Relaxed structures: P63/mmc Ru(0001) on Pnma GdGaO3(110)

8 cells of Ru(0001) on 1 of GdGaO3(110), with [11-20] along [001]; the film is strained by +0.3% and −2.1% in the plane and +0.6% along its normal. The learned potential PET-MAD placed the film on the substrate, for up to three pairs of terminations. DFT then relaxed up to 6 Å on each side of the interface, with the rest of the substrate held and the rest of the film rigid, and the same atoms of each slab alone.

The interface (18 Ga, 18 Gd, 54 O and 48 Ru atoms), relaxed in r2SCAN+rVV10:
138
Lattice="5.2852 0 0 0 9.3806 0 0 0 46.08" pbc="T T F"
O 2.097 7.198 6.741
O 4.514 8.827 7.15
Gd 0.09 6.828 7.218
O 4.216 4.754 7.285
Ga 2.875 8.293 7.941
Ga 0.12 3.78 8.224
O 1.423 2.53 8.417
Gd 0.028 0.68 8.786
O 0.81 5.397 8.954
O 3.115 0.43 9.197
Gd 2.935 5.002 9.223
O 3.771 7.034 9.152
O 1.086 8.097 9.162
O 4.212 2.975 9.51
Ga 2.557 2.049 10.116
Ga 0.093 6.745 10.234
O 0.994 1.092 10.836
O 2.062 3.701 11.038
Gd 2.557 8.487 11.013
O 4.283 5.367 11.249
O 1.614 6.453 11.396
O 4.726 8.142 11.468
Gd 5.18 3.312 11.6
O 3.646 1.384 11.745
Ga 0 0.394 12.389
Ga 2.643 5.084 12.389
O 1.595 8.806 13.051
Gd 0.088 6.82 13.225
O 0.527 2.022 13.372
O 3.69 3.79 13.499
O 1.048 4.75 13.513
O 3.17 6.517 13.64
Gd 2.731 1.72 13.787
O 4.238 9.114 13.961
Ga 0 3.455 14.623
Ga 2.643 8.146 14.623
O 1.048 7.177 15.284
Gd 2.554 5.191 15.458
O 2.115 0.393 15.605
O 4.238 2.161 15.732
O 1.595 3.121 15.746
O 4.758 4.888 15.873
Gd 5.197 0.09 16.02
O 3.69 7.485 16.194
Ga 2.643 1.826 16.856
Ga 0 6.516 16.856
O 1.595 5.548 17.517
Gd 0.088 3.562 17.691
O 0.527 8.145 17.838
O 3.69 0.531 17.965
O 1.048 1.492 17.98
O 3.17 3.259 18.106
Gd 2.731 7.842 18.253
O 4.238 5.855 18.427
Ga 0 0.197 19.089
Ga 2.643 4.887 19.089
O 1.048 3.919 19.75
Gd 2.554 1.933 19.924
O 2.115 6.516 20.071
O 4.238 8.283 20.198
O 1.595 9.243 20.213
O 4.758 1.63 20.339
Gd 5.197 6.213 20.486
O 3.69 4.226 20.66
Ga 0.009 3.261 21.318
Ga 2.642 7.942 21.353
O 1.636 2.349 21.955
Gd 0.08 0.328 22.185
O 0.525 4.904 22.322
O 3.688 6.584 22.312
O 1.033 7.642 22.532
O 3.171 9.347 22.612
Gd 2.728 4.558 22.684
O 4.292 2.539 22.92
Ga 2.673 1.629 23.517
Ga 5.182 6.347 23.482
O 1.097 0.795 24.184
O 2.143 3.216 24.508
Gd 2.337 8.269 24.582
O 4.252 4.83 24.679
O 1.659 6.029 24.729
O 4.483 7.565 24.792
Gd 5.268 2.674 25.038
O 3.762 0.893 25.24
Ga 2.553 4.615 25.679
Gd 0.036 6.24 26.33
O 1.048 8.342 26.597
Ga 4.646 9.344 26.609
O 0.967 4.099 26.692
O 3.434 5.204 27.263
Ru 0.932 3.687 28.741
Ru 2.269 1.334 28.837
Ru 4.914 1.351 28.801
Ru 0.988 8.367 28.751
Ru 3.611 8.387 28.801
Ru 3.574 3.705 28.856
Ru 2.317 6.025 28.879
Ru 4.846 6.013 29.007
Ru 0.937 2.13 30.867
Ru 3.583 2.12 30.892
Ru 4.904 4.418 30.931
Ru 2.238 4.459 30.893
Ru 0.941 6.833 30.902
Ru 2.263 9.165 30.883
Ru 4.904 9.157 30.853
Ru 3.547 6.85 30.957
Ru 2.255 1.334 33.031
Ru 4.904 1.331 33.029
Ru 0.938 3.673 33.043
Ru 3.569 3.68 33.035
Ru 4.897 6.028 33.044
Ru 0.935 8.384 33.035
Ru 3.581 8.391 33.033
Ru 2.244 6.02 33.055
Ru 0.934 2.121 35.196
Ru 3.577 2.121 35.196
Ru 2.256 4.466 35.196
Ru 4.898 4.466 35.196
Ru 0.934 6.811 35.196
Ru 3.577 6.811 35.196
Ru 2.256 9.156 35.196
Ru 4.898 9.156 35.196
Ru 2.255 1.331 37.354
Ru 4.898 1.331 37.354
Ru 0.934 3.676 37.354
Ru 3.577 3.676 37.354
Ru 2.255 6.021 37.354
Ru 4.898 6.021 37.354
Ru 0.934 8.366 37.354
Ru 3.577 8.366 37.354
Ru 0.935 2.128 39.418
Ru 3.578 2.128 39.418
Ru 2.256 4.473 39.418
Ru 4.899 4.473 39.418
Ru 0.935 6.819 39.418
Ru 3.578 6.819 39.418
Ru 2.256 9.164 39.418
Ru 4.899 9.164 39.418

The slab of Pnma GdGaO3(110) alone (18 Ga, 18 Gd and 54 O atoms), relaxed in r2SCAN+rVV10:
90
Lattice="5.2852 0 0 0 9.3806 0 0 0 33.6" pbc="T T F"
O 2.097 7.198 6.684
O 4.514 8.827 7.093
O 4.216 4.754 7.229
Gd 0.09 6.828 7.162
Ga 2.875 8.293 7.885
Ga 0.12 3.78 8.168
O 1.423 2.53 8.36
Gd 0.028 0.68 8.729
O 0.81 5.397 8.897
O 3.115 0.43 9.14
O 3.771 7.034 9.095
O 1.086 8.097 9.105
Gd 2.935 5.002 9.166
O 4.212 2.975 9.454
Ga 2.557 2.049 10.059
Ga 0.093 6.745 10.177
O 0.994 1.092 10.779
O 2.062 3.701 10.981
Gd 2.557 8.487 10.956
O 4.283 5.367 11.192
O 1.614 6.453 11.34
O 4.726 8.142 11.412
Gd 5.18 3.312 11.543
O 3.646 1.384 11.688
Ga 0 0.394 12.332
Ga 2.643 5.084 12.332
O 1.595 8.806 12.994
Gd 0.088 6.82 13.168
O 0.527 2.022 13.315
O 3.69 3.79 13.442
O 1.048 4.75 13.456
O 3.17 6.517 13.583
Gd 2.731 1.72 13.73
O 4.238 9.114 13.904
Ga 0 3.455 14.566
Ga 2.643 8.146 14.566
O 1.048 7.177 15.227
Gd 2.554 5.191 15.401
O 2.115 0.393 15.548
O 4.238 2.161 15.675
O 1.595 3.121 15.69
O 4.758 4.888 15.816
Gd 5.197 0.09 15.963
O 3.69 7.485 16.137
Ga 2.643 1.826 16.799
Ga 0 6.516 16.799
O 1.595 5.548 17.46
Gd 0.088 3.562 17.634
O 0.527 8.145 17.781
O 3.69 0.531 17.908
O 1.048 1.492 17.923
O 3.17 3.259 18.049
Gd 2.731 7.842 18.196
O 4.238 5.855 18.37
Ga 0 0.197 19.032
Ga 2.643 4.887 19.032
O 1.048 3.919 19.694
Gd 2.554 1.933 19.867
O 2.115 6.516 20.015
O 4.238 8.283 20.141
O 1.595 9.243 20.156
O 4.758 1.63 20.283
Gd 5.197 6.213 20.43
O 3.69 4.226 20.603
Ga 0.006 3.257 21.254
Ga 2.644 7.934 21.304
O 1.615 2.281 21.945
Gd 0.102 0.325 22.076
O 0.52 4.861 22.231
O 3.678 6.602 22.303
O 1.022 7.631 22.418
O 3.194 9.334 22.627
Gd 2.724 4.539 22.654
O 4.27 2.55 22.814
Ga 5.202 6.282 23.451
Ga 2.724 1.601 23.553
O 1.091 0.683 24.185
O 2.206 3.208 24.511
O 4.189 4.953 24.54
O 1.51 5.968 24.523
Gd 2.39 8.011 24.48
O 4.553 7.657 24.71
Gd 5.254 2.969 24.884
O 3.871 1.089 25.255
Ga 5.205 9.265 25.475
Ga 2.43 4.742 25.735
O 1.095 8.303 26.432
O 0.804 4.205 26.549
Gd 5.234 6.227 26.523
O 3.152 5.927 26.896

The strained slab of P63/mmc Ru(0001) alone (48 Ru atoms), relaxed in r2SCAN+rVV10:
48
Lattice="5.2852 0 0 0 9.3806 0 0 0 24" pbc="T T F"
Ru 2.292 1.326 6.711
Ru 4.935 1.326 6.711
Ru 0.971 3.672 6.711
Ru 3.614 3.672 6.711
Ru 2.292 6.017 6.711
Ru 4.935 6.017 6.711
Ru 0.971 8.362 6.711
Ru 3.614 8.362 6.711
Ru 0.971 2.116 8.77
Ru 3.614 2.116 8.77
Ru 2.292 4.461 8.77
Ru 4.935 4.461 8.77
Ru 0.971 6.806 8.77
Ru 3.614 6.806 8.77
Ru 2.292 9.151 8.77
Ru 4.935 9.151 8.77
Ru 2.292 1.331 10.906
Ru 4.935 1.331 10.906
Ru 0.971 3.677 10.906
Ru 3.614 3.677 10.906
Ru 2.292 6.022 10.906
Ru 4.935 6.022 10.906
Ru 0.971 8.367 10.906
Ru 3.614 8.367 10.906
Ru 0.971 2.115 13.063
Ru 3.614 2.115 13.063
Ru 2.292 4.46 13.063
Ru 4.935 4.46 13.063
Ru 0.971 6.806 13.063
Ru 3.614 6.806 13.063
Ru 2.292 9.151 13.063
Ru 4.935 9.151 13.063
Ru 2.292 1.325 15.221
Ru 4.935 1.325 15.221
Ru 0.971 3.671 15.221
Ru 3.614 3.671 15.221
Ru 2.292 6.016 15.221
Ru 4.935 6.016 15.221
Ru 0.971 8.361 15.221
Ru 3.614 8.361 15.221
Ru 0.972 2.123 17.285
Ru 3.615 2.123 17.285
Ru 2.293 4.468 17.285
Ru 4.936 4.468 17.285
Ru 0.972 6.813 17.285
Ru 3.615 6.813 17.285
Ru 2.293 9.158 17.285
Ru 4.936 9.158 17.285

The interface (18 Ga, 18 Gd, 54 O and 48 Ru atoms), relaxed in r2SCAN+rVV10:
138
Lattice="5.2852 0 0 0 9.3806 0 0 0 46.08" pbc="T T F"
O 2.019 0.133 6.913
Gd 2.747 2.219 6.885
O 4.972 2.167 6.996
O 3.376 4.313 7.342
Ga 5.038 3.759 8.05
Ga 2.596 8.356 8.16
O 1.678 2.618 8.703
Gd 0.223 0.817 8.787
O 0.527 5.256 8.823
O 3.527 7.03 9.039
O 1.016 8.112 9.172
O 3.358 0.386 9.259
Gd 2.635 4.947 9.327
O 4.307 2.938 9.63
Ga 5.236 6.724 10.022
Ga 2.699 2.007 10.274
O 1.095 1.026 10.856
Gd 2.546 8.398 11.067
O 2.097 3.65 11.172
O 4.226 5.411 11.225
O 1.555 6.37 11.28
O 4.723 8.11 11.443
Gd 5.212 3.391 11.618
O 3.701 1.383 11.806
Ga 0 0.394 12.388
Ga 2.643 5.084 12.388
O 1.595 8.806 13.05
Gd 0.088 6.82 13.223
O 0.527 2.022 13.37
O 3.69 3.79 13.497
O 1.048 4.75 13.512
O 3.17 6.517 13.639
Gd 2.731 1.72 13.786
O 4.238 9.114 13.96
Ga 0 3.455 14.621
Ga 2.643 8.146 14.621
O 1.048 7.177 15.283
Gd 2.554 5.191 15.457
O 2.115 0.393 15.604
O 4.238 2.161 15.73
O 1.595 3.121 15.745
O 4.758 4.888 15.872
Gd 5.197 0.09 16.019
O 3.69 7.485 16.193
Ga 2.643 1.826 16.854
Ga 0 6.516 16.854
O 1.595 5.548 17.516
Gd 0.088 3.562 17.69
O 0.527 8.145 17.837
O 3.69 0.531 17.963
O 1.048 1.492 17.978
O 3.17 3.259 18.105
Gd 2.731 7.842 18.252
O 4.238 5.855 18.426
Ga 0 0.197 19.087
Ga 2.643 4.887 19.087
O 1.048 3.919 19.749
Gd 2.554 1.933 19.923
O 2.115 6.516 20.07
O 4.238 8.283 20.197
O 1.595 9.243 20.211
O 4.758 1.63 20.338
Gd 5.197 6.213 20.485
O 3.69 4.226 20.659
Ga 5.277 3.285 21.286
Ga 2.649 7.919 21.306
O 1.54 2.272 21.927
Gd 0.097 0.265 22.137
O 3.165 0.012 22.441
O 0.528 4.869 22.39
O 3.739 6.697 22.455
O 1.08 7.593 22.467
O 4.217 2.652 22.822
Gd 2.747 4.659 22.832
Ga 2.659 1.634 23.325
Ga 0.088 6.337 23.724
O 1.194 0.63 24.185
Gd 2.623 8.078 24.332
O 2.121 3.098 24.524
O 4.268 5.081 24.693
O 1.804 5.968 24.676
O 3.885 0.898 24.798
Gd 5.178 3.074 24.794
O 4.781 7.778 24.835
Ga 0.086 9.324 25.66
Ga 3.041 5.458 26.157
Gd 2.481 1.633 26.279
O 1.761 8.768 26.453
O 0.265 1.69 26.599
O 3.449 3.629 26.853
Ru 1.86 8.642 28.546
Ru 3.192 6.353 28.574
Ru 0.489 1.652 28.668
Ru 1.903 3.996 28.656
Ru 4.46 3.972 28.655
Ru 0.535 6.302 28.658
Ru 4.482 8.658 28.681
Ru 3.231 1.597 28.863
Ru 0.561 0.072 30.689
Ru 0.561 4.771 30.701
Ru 3.202 4.785 30.705
Ru 1.872 7.112 30.693
Ru 4.513 7.112 30.729
Ru 3.192 0.033 30.752
Ru 1.847 2.437 30.765
Ru 4.543 2.457 30.788
Ru 0.553 1.627 32.884
Ru 3.2 1.649 32.869
Ru 1.881 4.001 32.869
Ru 4.519 4.005 32.873
Ru 0.559 6.342 32.868
Ru 3.19 6.331 32.852
Ru 1.869 8.673 32.865
Ru 4.531 8.678 32.864
Ru 0.558 0.086 35.024
Ru 3.2 0.086 35.024
Ru 1.879 2.431 35.024
Ru 4.522 2.431 35.024
Ru 0.558 4.776 35.024
Ru 3.2 4.776 35.024
Ru 1.879 7.121 35.024
Ru 4.522 7.121 35.024
Ru 0.558 1.641 37.183
Ru 3.2 1.641 37.183
Ru 1.879 3.986 37.183
Ru 4.522 3.986 37.183
Ru 0.558 6.331 37.183
Ru 3.2 6.331 37.183
Ru 1.879 8.677 37.183
Ru 4.522 8.677 37.183
Ru 0.559 0.093 39.246
Ru 3.201 0.093 39.246
Ru 1.88 2.438 39.246
Ru 4.523 2.438 39.246
Ru 0.559 4.784 39.246
Ru 3.201 4.784 39.246
Ru 1.88 7.129 39.246
Ru 4.523 7.129 39.246

The slab of Pnma GdGaO3(110) alone (18 Ga, 18 Gd and 54 O atoms), relaxed in r2SCAN+rVV10:
90
Lattice="5.2852 0 0 0 9.3806 0 0 0 33.6" pbc="T T F"
Gd 2.747 2.219 6.833
O 2.019 0.133 6.862
O 4.972 2.167 6.945
O 3.376 4.313 7.291
Ga 5.038 3.759 7.998
Ga 2.596 8.356 8.109
Gd 0.223 0.817 8.736
O 1.678 2.618 8.652
O 0.527 5.256 8.771
O 3.527 7.03 8.988
O 1.016 8.112 9.12
O 3.358 0.386 9.207
Gd 2.635 4.947 9.276
O 4.307 2.938 9.579
Ga 5.236 6.724 9.97
Ga 2.699 2.007 10.223
O 1.095 1.026 10.804
Gd 2.546 8.398 11.016
O 2.097 3.65 11.121
O 4.226 5.411 11.174
O 1.555 6.37 11.229
O 4.723 8.11 11.392
Gd 5.212 3.391 11.567
O 3.701 1.383 11.755
Ga 0 0.394 12.337
Ga 2.643 5.084 12.337
O 1.595 8.806 12.998
Gd 0.088 6.82 13.172
O 0.527 2.022 13.319
O 3.69 3.79 13.446
O 1.048 4.75 13.461
O 3.17 6.517 13.587
Gd 2.731 1.72 13.734
O 4.238 9.114 13.908
Ga 0 3.455 14.57
Ga 2.643 8.146 14.57
O 1.048 7.177 15.232
Gd 2.554 5.191 15.405
O 2.115 0.393 15.553
O 4.238 2.161 15.679
O 1.595 3.121 15.694
O 4.758 4.888 15.821
Gd 5.197 0.09 15.968
O 3.69 7.485 16.141
Ga 2.643 1.826 16.803
Ga 0 6.516 16.803
O 1.595 5.548 17.465
Gd 0.088 3.562 17.639
O 0.527 8.145 17.786
O 3.69 0.531 17.912
O 1.048 1.492 17.927
O 3.17 3.259 18.054
Gd 2.731 7.842 18.201
O 4.238 5.855 18.375
Ga 0 0.197 19.036
Ga 2.643 4.887 19.036
O 1.048 3.919 19.698
Gd 2.554 1.933 19.872
O 2.115 6.516 20.019
O 4.238 8.283 20.145
O 1.595 9.243 20.16
O 4.758 1.63 20.287
Gd 5.197 6.213 20.434
O 3.69 4.226 20.608
Ga 5.281 3.269 21.276
Ga 2.639 7.931 21.291
O 1.569 2.295 21.892
Gd 0.067 0.261 22.064
O 0.519 4.901 22.26
O 3.727 6.678 22.397
O 1.062 7.59 22.441
O 3.149 0.01 22.488
Gd 2.722 4.624 22.611
O 4.186 2.606 22.816
Ga 2.593 1.638 23.406
Ga 0.028 6.317 23.651
O 1.003 0.727 24.082
Gd 2.619 8.08 24.368
O 1.983 3.233 24.466
O 4.242 4.955 24.52
O 1.721 5.969 24.646
O 4.77 7.798 24.831
Gd 5.076 2.865 24.892
O 3.64 0.998 24.994
Ga 2.685 4.692 25.546
Ga 0.212 9.305 25.642
O 1.853 8.723 26.366
O 0.292 1.513 26.711
Gd 2.547 1.448 26.83
O 3.258 3.567 26.809
